Relaxed structures from a DFT study of these cases:
- rutile TiO2 with 1 Lu for Ti and 1 interstitial H in 8 formula units; lowest arrangement found, stress-free
- anatase TiO2 with 1 Lu for Ti and 1 interstitial H in 8 formula units; lowest arrangement found, stress-free

They can include metastable forms, forms that only their symmetry keeps from distorting, and reference structures, such as a clean host or a free molecule. Many lattices were held, and may come from another functional. Learned potentials proposed many of the starting structures, and made any amorphous part.

A crystal, started in the rutile structure (1 H, 1 Lu, 16 O and 7 Ti atoms), relaxed in PBEsol with the lattice free:
25
Lattice="4.8342 4.7095 0.0107 4.6299 -4.5065 -0.0083 -4.7336 -0.1137 -6.0064" pbc="T T T"
Ti 0.042 -4.503 -5.974
O -1.572 -1.428 -6.006
H 2.171 0.43 -5.996
O 1.567 1.221 -5.989
O 0.843 -1.005 -4.718
O -0.942 0.941 -4.694
Ti 2.383 -2.13 -4.568
O 3.87 1.018 -4.472
O 0.967 3.681 -4.457
Ti 2.405 2.38 -4.374
O 1.403 -3.192 -3.003
O 3.141 -1.341 -3.023
Lu 0.016 -0.011 -3.006
Ti 4.864 0.271 -2.989
O 1.572 1.451 -2.995
O 3.248 3.259 -2.989
Ti 2.353 -2.211 -1.554
O 5.557 -0.827 -1.555
O 3.847 1.021 -1.548
Ti 2.373 2.392 -1.49
O 3.719 -3.549 -1.319
O 0.884 -1.016 -1.289
O 7.867 -1.148 -0.036
Ti 4.496 -0.019 -0.04
O 1.513 1.391 -0.044

A crystal, started in the rutile structure (1 H, 1 Lu, 16 O and 7 Ti atoms), relaxed in r2SCAN+rVV10 with the lattice free:
25
Lattice="4.8114 4.6909 0.0094 4.6272 -4.5084 -0.008 -4.7201 -0.1025 -6.0259" pbc="T T T"
O -1.562 -1.418 -6.023
Ti -4.588 -0.013 -5.989
H 2.149 0.447 -6.012
O 1.552 1.223 -6.009
O 0.846 -1.003 -4.728
O -0.938 0.944 -4.705
Ti 2.376 -2.135 -4.59
O 3.858 1.01 -4.488
O 0.954 3.669 -4.476
Ti 2.41 2.378 -4.391
O 1.407 -3.194 -3.013
O 3.145 -1.336 -3.034
Lu 0.019 -0.006 -3.016
Ti 4.837 0.246 -3.001
O 1.571 1.447 -3.005
O 3.231 3.253 -2.998
Ti 2.358 -2.214 -1.566
O 5.544 -0.839 -1.557
O 3.836 1.011 -1.55
Ti 2.353 2.374 -1.497
O 3.716 -3.548 -1.327
O 0.885 -1.018 -1.3
O 7.864 -1.164 -0.032
Ti 4.49 -0.016 -0.037
O 1.505 1.381 -0.044

A crystal, started in the rutile structure (1 H, 1 Lu, 16 O and 7 Ti atoms), relaxed in LDA with the lattice free:
25
Lattice="4.7739 4.6144 0.009 4.6098 -4.4541 -0.0089 -4.6919 -0.0916 -5.9617" pbc="T T T"
O -1.569 -1.377 -5.957
H 2.171 0.362 -5.958
O 1.568 1.166 -5.955
Ti -4.573 -0.013 -5.92
O 0.829 -1.003 -4.684
O -0.91 0.966 -4.656
Ti 2.36 -2.112 -4.528
O 3.839 1.006 -4.44
Ti 2.398 2.34 -4.359
O 0.921 3.596 -4.424
O 1.418 -3.157 -2.991
O 3.127 -1.29 -2.998
Lu 0.022 -0.011 -2.983
Ti 4.793 0.211 -2.973
O 1.574 1.408 -2.968
O 3.187 3.225 -2.969
Ti 2.342 -2.198 -1.55
O 5.496 -0.85 -1.541
O 3.825 1.018 -1.536
Ti 2.332 2.329 -1.481
O 3.72 -3.483 -1.315
O 0.865 -1.025 -1.279
O 7.797 -1.109 -0.03
Ti 4.475 -0.011 -0.042
O 1.509 1.35 -0.032
